Relaxed structures: Li2O

In Li2O, one Li atom in 32 (3-fold site) was replaced by Cr or Ag. All runs used one cell of 48 atoms, in which the atoms and the lattice relaxed.

Li2O (Pnma), relaxed in LDA (SIESTA):
{"group": "Pnma", "cell": {"a": 5.015, "b": 3.047, "c": 5.758}, "sites": [["Li", "4c", 0.0162, 0.25, 0.1635], ["Li", "4c", 0.1434, 0.25, 0.5781], ["O", "4c", 0.244, 0.75, 0.3967]]}

Cr substituting for Li (3-fold site) in Li2O (Pnma), 1 in 32, spin-polarized, relaxed in HSE06 (our DFT code):
48
Lattice="-5.1248 0 -5.8172 5.1531 0 -5.8414 5.1389 -6.246 -0.0121" pbc="T T T"
Li 0 -0.807 -10.78
Li 2.554 -3.878 -9.663
Li 2.373 -1.062 -9.746
O 3.878 -5.465 -9.309
Li 5.782 -5.465 -9.279
O 3.864 -2.334 -9.319
Li 0.67 -2.403 -9.215
Li 4.398 -3.885 -8.285
Li -0.741 -0.799 -8.273
O 1.327 -3.895 -8.164
O 1.183 -0.879 -8.153
Li 2.712 -5.465 -7.783
Li 2.629 -2.333 -7.818
Li 5.183 -5.465 -6.754
Li 5.252 -2.441 -6.733
Li 0.113 -2.244 -6.721
O -1.255 -3.861 -6.383
O 3.844 -3.937 -6.395
O 3.884 -0.823 -6.395
O -1.295 -0.748 -6.383
Li 1.865 -3.909 -6.324
Li 7.01 -3.905 -6.259
Li -3.274 -0.776 -6.312
Li 1.871 -0.779 -6.247
Li 8.46 -5.465 -5.382
Li 3.369 -2.358 -5.39
Li -1.77 -2.327 -5.378
O 1.277 -5.465 -5.268
Li 3.226 -5.465 -5.307
O 6.494 -5.465 -5.268
O 1.36 -2.375 -5.216
O 6.499 -2.31 -5.228
Li -0.014 -3.878 -4.95
Li 5.031 -4.1 -4.861
Li -0.108 -0.584 -4.849
Li 2.359 -3.623 -3.917
Li 2.54 -0.807 -3.833
O 4.165 -5.465 -3.63
O 3.85 -2.351 -3.49
Li 0.656 -2.281 -3.386
Li 6.017 -5.465 -3.35
Li 4.483 -3.872 -2.459
Li -0.656 -0.812 -2.447
O 1.169 -3.805 -2.323
O 1.313 -0.79 -2.334
Cr 2.659 -5.465 -2.216
Li 2.615 -2.351 -1.989
Li 5.195 -5.465 -0.932

Cr substituting for Li (3-fold site) in Li2O (Pnma), 1 in 32, spin-polarized, relaxed in PBEsol (our DFT code):
48
Lattice="-5.1526 0 -5.8449 5.1587 0 -5.8494 5.1557 -6.2562 -0.0022" pbc="T T T"
Li -0.046 -0.816 -10.8
Li 2.363 -1.08 -9.779
Li 2.534 -3.888 -9.697
O 3.865 -5.474 -9.337
Li 5.77 -5.474 -9.32
O 3.871 -2.348 -9.348
Li 0.659 -2.401 -9.232
Li 4.389 -3.9 -8.3
Li -0.767 -0.792 -8.297
O 1.313 -3.887 -8.177
O 1.175 -0.847 -8.169
Li 2.713 -5.474 -7.782
Li 2.644 -2.329 -7.824
Li 5.208 -5.474 -6.771
Li 5.267 -2.439 -6.743
Li 0.111 -2.253 -6.741
O -1.273 -3.856 -6.407
O 3.841 -3.946 -6.406
O 3.883 -0.836 -6.41
O -1.315 -0.746 -6.404
Li 1.848 -3.916 -6.333
Li 7.032 -3.928 -6.273
Li -3.307 -0.777 -6.331
Li 1.877 -0.764 -6.271
Li 8.479 -5.474 -5.403
Li 3.368 -2.363 -5.406
Li -1.788 -2.33 -5.404
O 1.258 -5.474 -5.295
Li 3.226 -5.474 -5.306
O 6.504 -5.474 -5.256
O 1.357 -2.37 -5.221
O 6.513 -2.322 -5.223
Li -0.049 -3.876 -4.953
Li 5.048 -4.088 -4.863
Li -0.108 -0.604 -4.861
Li 2.36 -3.612 -3.932
Li 2.531 -0.804 -3.849
O 4.178 -5.474 -3.606
O 3.868 -2.344 -3.501
Li 0.656 -2.291 -3.384
Li 6.036 -5.474 -3.336
Li 4.486 -3.873 -2.452
Li -0.67 -0.82 -2.449
Cr 2.651 -5.474 -2.298
O 1.172 -3.846 -2.322
O 1.31 -0.805 -2.33
Li 2.641 -2.363 -1.977
Li 5.201 -5.474 -0.938

Cr substituting for Li (3-fold site) in Li2O (Pnma), 1 in 32, spin-polarized, relaxed in r2SCAN (our DFT code):
48
Lattice="-5.1507 0 -5.8244 5.1641 0 -5.8353 5.1574 -6.2555 -0.0054" pbc="T T T"
Li -0.03 -0.814 -10.774
Li 2.546 -3.885 -9.668
Li 2.362 -1.088 -9.746
O 3.874 -5.474 -9.309
Li 5.78 -5.474 -9.289
O 3.871 -2.344 -9.317
Li 0.658 -2.405 -9.206
Li 4.395 -3.897 -8.278
Li -0.763 -0.794 -8.273
O 1.32 -3.892 -8.157
O 1.167 -0.864 -8.142
Li 2.719 -5.474 -7.76
Li 2.643 -2.34 -7.8
Li 5.205 -5.474 -6.756
Li 5.272 -2.448 -6.731
Li 0.115 -2.244 -6.725
O -1.27 -3.859 -6.388
O 3.842 -3.946 -6.387
O 3.887 -0.832 -6.394
O -1.316 -0.746 -6.382
Li 1.857 -3.916 -6.315
Li 7.038 -3.921 -6.258
Li -3.301 -0.775 -6.31
Li 1.881 -0.77 -6.253
Li 8.487 -5.474 -5.386
Li 3.375 -2.363 -5.389
Li -1.782 -2.328 -5.384
O 1.263 -5.474 -5.279
Li 3.23 -5.474 -5.29
O 6.516 -5.474 -5.26
O 1.36 -2.372 -5.209
O 6.518 -2.32 -5.214
Li 5.052 -4.1 -4.853
Li -0.036 -3.878 -4.944
Li -0.105 -0.592 -4.847
Li 2.355 -3.603 -3.917
Li 2.539 -0.807 -3.839
O 4.2 -5.474 -3.608
O 3.864 -2.348 -3.487
Li 0.652 -2.287 -3.377
Li 6.049 -5.474 -3.337
Li 4.493 -3.874 -2.448
Li -0.664 -0.817 -2.443
Cr 2.658 -5.474 -2.282
O 1.16 -3.828 -2.312
O 1.313 -0.799 -2.327
Li 2.636 -2.352 -1.97
Li 5.213 -5.474 -0.941

Cr substituting for Li (3-fold site) in Li2O (Pnma), 1 in 32, spin-polarized, relaxed in LDA (SIESTA):
48
Lattice="-5.0809 0 -5.7844 5.1042 0 -5.8042 5.0925 -6.1432 -0.0099" pbc="T T T"
Li -0.06 -0.793 -10.653
Li 2.377 -0.954 -9.708
Li 2.489 -3.825 -9.641
O 3.849 -5.375 -9.285
O 3.852 -2.3 -9.295
Li 5.756 -5.375 -9.197
Li 0.699 -2.344 -9.144
Li 4.341 -3.828 -8.242
Li -0.752 -0.779 -8.232
O 1.295 -3.827 -8.091
O 1.174 -0.83 -8.08
Li 2.688 -5.375 -7.715
Li 2.641 -2.284 -7.748
Li 5.173 -5.375 -6.735
Li 5.206 -2.365 -6.718
Li 0.114 -2.243 -6.708
O 3.792 -3.863 -6.383
O -1.26 -3.799 -6.37
O 3.833 -0.808 -6.38
O -1.301 -0.744 -6.373
Li 1.823 -3.838 -6.267
Li -3.27 -0.77 -6.257
Li 6.927 -3.844 -6.219
Li 1.834 -0.764 -6.209
Li 8.386 -5.375 -5.366
Li -1.768 -2.289 -5.351
Li 3.324 -2.318 -5.361
Li 3.229 -5.375 -5.309
O 1.283 -5.375 -5.206
O 6.435 -5.375 -5.187
O 1.341 -2.318 -5.166
O 6.434 -2.289 -5.176
Li -0.071 -3.815 -4.859
Li 4.991 -3.959 -4.826
Li -0.101 -0.648 -4.816
Li 2.366 -3.653 -3.913
Li 2.477 -0.782 -3.847
O 4.082 -5.375 -3.612
O 3.84 -2.307 -3.501
Li 5.939 -5.375 -3.323
Li 0.687 -2.264 -3.349
Li 4.435 -3.807 -2.46
Li -0.657 -0.801 -2.45
O 1.162 -3.777 -2.285
O 1.283 -0.78 -2.296
Cr 2.66 -5.375 -2.157
Li 2.629 -2.323 -1.954
Li 5.175 -5.375 -0.943

Ag substituting for Li (3-fold site) in Li2O (Pnma), 1 in 32, relaxed in HSE06 (our DFT code):
48
Lattice="-5.1266 0 -5.826 5.1682 0 -5.862 5.1474 -6.2649 -0.018" pbc="T T T"
Li 0.031 -0.809 -10.783
Li 2.389 -1.024 -9.76
Li 2.569 -3.879 -9.7
O 3.906 -5.482 -9.332
Li 5.819 -5.482 -9.268
Li 0.673 -2.434 -9.255
O 3.865 -2.321 -9.339
Li 4.406 -3.88 -8.315
Li -0.741 -0.819 -8.297
O 1.34 -3.927 -8.192
O 1.164 -0.944 -8.188
Li 2.612 -2.364 -7.861
Li 2.72 -5.482 -7.828
Li 5.181 -5.482 -6.785
Li 5.253 -2.436 -6.759
Li 0.105 -2.262 -6.741
O -1.222 -3.865 -6.369
O 3.852 -3.947 -6.429
O -1.295 -0.752 -6.411
O 3.926 -0.834 -6.387
Li 1.88 -3.917 -6.341
Li 7.022 -3.896 -6.282
Li -3.268 -0.781 -6.323
Li 1.875 -0.803 -6.264
Li 3.243 -5.482 -5.355
Li 8.493 -5.482 -5.384
Li 3.381 -2.376 -5.398
Li -1.767 -2.323 -5.38
O 6.522 -5.482 -5.315
O 6.515 -2.319 -5.253
O 1.31 -5.482 -5.241
O 1.368 -2.38 -5.235
Li 5.042 -4.123 -4.903
Li 0.011 -3.89 -4.939
Li -0.106 -0.576 -4.885
Li 2.368 -3.675 -3.916
Li 2.548 -0.82 -3.856
O 4.198 -5.482 -3.721
O 3.844 -2.378 -3.495
Li 6.036 -5.482 -3.385
Li 0.653 -2.265 -3.411
Li 4.493 -3.901 -2.481
Li -0.654 -0.798 -2.463
O 1.143 -3.754 -2.344
O 1.319 -0.772 -2.348
Ag 2.692 -5.482 -2.097
Li 2.591 -2.335 -2.017
Li 5.231 -5.482 -0.911

Ag substituting for Li (3-fold site) in Li2O (Pnma), 1 in 32, relaxed in PBEsol (our DFT code):
48
Lattice="-5.1386 0 -5.8452 5.1768 0 -5.8782 5.1577 -6.2653 -0.0165" pbc="T T T"
Li 0.005 -0.806 -10.797
Li 2.402 -0.983 -9.788
Li 2.555 -3.879 -9.739
O 3.915 -5.482 -9.371
O 3.879 -2.323 -9.376
Li 5.842 -5.482 -9.284
Li 0.686 -2.426 -9.278
Li 4.407 -3.885 -8.342
Li -0.751 -0.814 -8.326
O 1.332 -3.924 -8.209
O 1.163 -0.931 -8.202
Li 2.636 -2.355 -7.874
Li 2.728 -5.482 -7.845
Li 5.217 -5.482 -6.816
Li 5.266 -2.428 -6.785
Li 0.109 -2.271 -6.768
O 3.852 -3.944 -6.456
O -1.233 -3.862 -6.395
Li 1.871 -3.914 -6.353
O -1.305 -0.755 -6.44
O 3.925 -0.837 -6.412
Li 7.032 -3.903 -6.301
Li -3.286 -0.785 -6.337
Li 1.874 -0.796 -6.285
Li 3.257 -5.482 -5.389
Li 8.505 -5.482 -5.408
Li 3.379 -2.378 -5.414
Li -1.779 -2.321 -5.397
O 1.315 -5.482 -5.251
O 6.531 -5.482 -5.311
O 6.525 -2.324 -5.261
O 1.367 -2.374 -5.244
Li 5.05 -4.098 -4.917
Li -0.014 -3.893 -4.935
Li -0.108 -0.601 -4.9
Li 2.383 -3.716 -3.926
Li 2.536 -0.82 -3.877
O 4.194 -5.482 -3.738
O 3.86 -2.376 -3.514
Li 6.04 -5.482 -3.39
Li 0.667 -2.273 -3.416
Li 4.498 -3.9 -2.492
Li -0.66 -0.799 -2.475
O 1.144 -3.768 -2.34
O 1.313 -0.775 -2.348
Ag 2.713 -5.482 -2.098
Li 2.617 -2.344 -2.012
Li 5.247 -5.482 -0.923

Ag substituting for Li (3-fold site) in Li2O (Pnma), 1 in 32, relaxed in r2SCAN (our DFT code):
48
Lattice="-5.137 0 -5.8296 5.1781 0 -5.8651 5.1575 -6.2675 -0.0177" pbc="T T T"
Li 0.017 -0.808 -10.773
Li 2.395 -1.007 -9.766
Li 2.563 -3.88 -9.716
O 3.918 -5.484 -9.343
Li 5.839 -5.484 -9.264
Li 0.679 -2.433 -9.256
O 3.877 -2.322 -9.348
Li 4.41 -3.883 -8.322
Li -0.747 -0.817 -8.304
O 1.337 -3.929 -8.193
O 1.161 -0.941 -8.188
Li 2.628 -2.366 -7.857
Li 2.729 -5.484 -7.827
Li 5.202 -5.484 -6.797
Li 5.266 -2.432 -6.77
Li 0.108 -2.269 -6.752
O -1.227 -3.864 -6.375
O 3.853 -3.947 -6.438
O -1.304 -0.754 -6.42
O 3.931 -0.836 -6.393
Li 1.878 -3.918 -6.338
Li 7.035 -3.901 -6.29
Li -3.28 -0.782 -6.321
Li 1.878 -0.8 -6.273
Li 3.256 -5.484 -5.367
Li 8.51 -5.484 -5.392
Li 3.384 -2.378 -5.401
Li -1.774 -2.322 -5.383
O 6.538 -5.484 -5.312
O 6.528 -2.325 -5.252
O 1.318 -5.484 -5.238
O 1.37 -2.376 -5.234
Li 5.053 -4.11 -4.906
Li -0.003 -3.892 -4.926
Li -0.105 -0.59 -4.889
Li 2.374 -3.694 -3.918
Li 2.542 -0.821 -3.869
O 4.207 -5.484 -3.73
O 3.856 -2.379 -3.501
Li 6.047 -5.484 -3.388
Li 0.659 -2.267 -3.408
Li 4.499 -3.905 -2.486
Li -0.658 -0.796 -2.468
O 1.14 -3.76 -2.34
O 1.316 -0.772 -2.346
Ag 2.706 -5.484 -2.095
Li 2.608 -2.334 -2.009
Li 5.251 -5.484 -0.919

Ag substituting for Li (3-fold site) in Li2O (Pnma), 1 in 32, relaxed in LDA (SIESTA):
48
Lattice="-5.0896 0 -5.7856 5.1227 0 -5.8141 5.1061 -6.1661 -0.0142" pbc="T T T"
Li -0.033 -0.798 -10.64
Li 2.504 -3.827 -9.664
Li 2.389 -0.918 -9.698
O 3.877 -5.395 -9.292
O 3.851 -2.286 -9.296
Li 5.791 -5.395 -9.165
Li 0.698 -2.382 -9.169
Li 4.346 -3.826 -8.258
Li -0.76 -0.798 -8.244
O 1.305 -3.864 -8.104
O 1.138 -0.906 -8.096
Li 2.631 -2.322 -7.768
Li 2.701 -5.395 -7.742
Li 5.184 -5.395 -6.76
Li 5.216 -2.373 -6.737
Li 0.11 -2.252 -6.722
O 3.796 -3.877 -6.406
O 3.881 -0.828 -6.356
O -1.31 -0.748 -6.392
O -1.225 -3.796 -6.342
Li 1.831 -3.849 -6.269
Li -3.275 -0.775 -6.255
Li 6.949 -3.838 -6.234
Li 1.843 -0.787 -6.22
Li 3.242 -5.395 -5.354
Li 8.431 -5.395 -5.36
Li 3.339 -2.342 -5.358
Li -1.767 -2.283 -5.344
O 1.316 -5.395 -5.168
O 6.475 -5.395 -5.232
O 1.348 -2.324 -5.176
O 6.454 -2.301 -5.191
Li 5.001 -3.99 -4.859
Li -0.05 -3.827 -4.84
Li -0.106 -0.634 -4.845
Li 2.372 -3.707 -3.898
Li 2.487 -0.797 -3.865
O 4.139 -5.395 -3.711
O 3.835 -2.338 -3.496
Li 5.974 -5.395 -3.356
Li 0.682 -2.243 -3.37
Li 4.45 -3.839 -2.474
Li -0.656 -0.785 -2.459
O 1.122 -3.719 -2.296
O 1.288 -0.761 -2.305
Ag 2.698 -5.395 -2.05
Li 2.614 -2.303 -1.968
Li 5.221 -5.395 -0.93
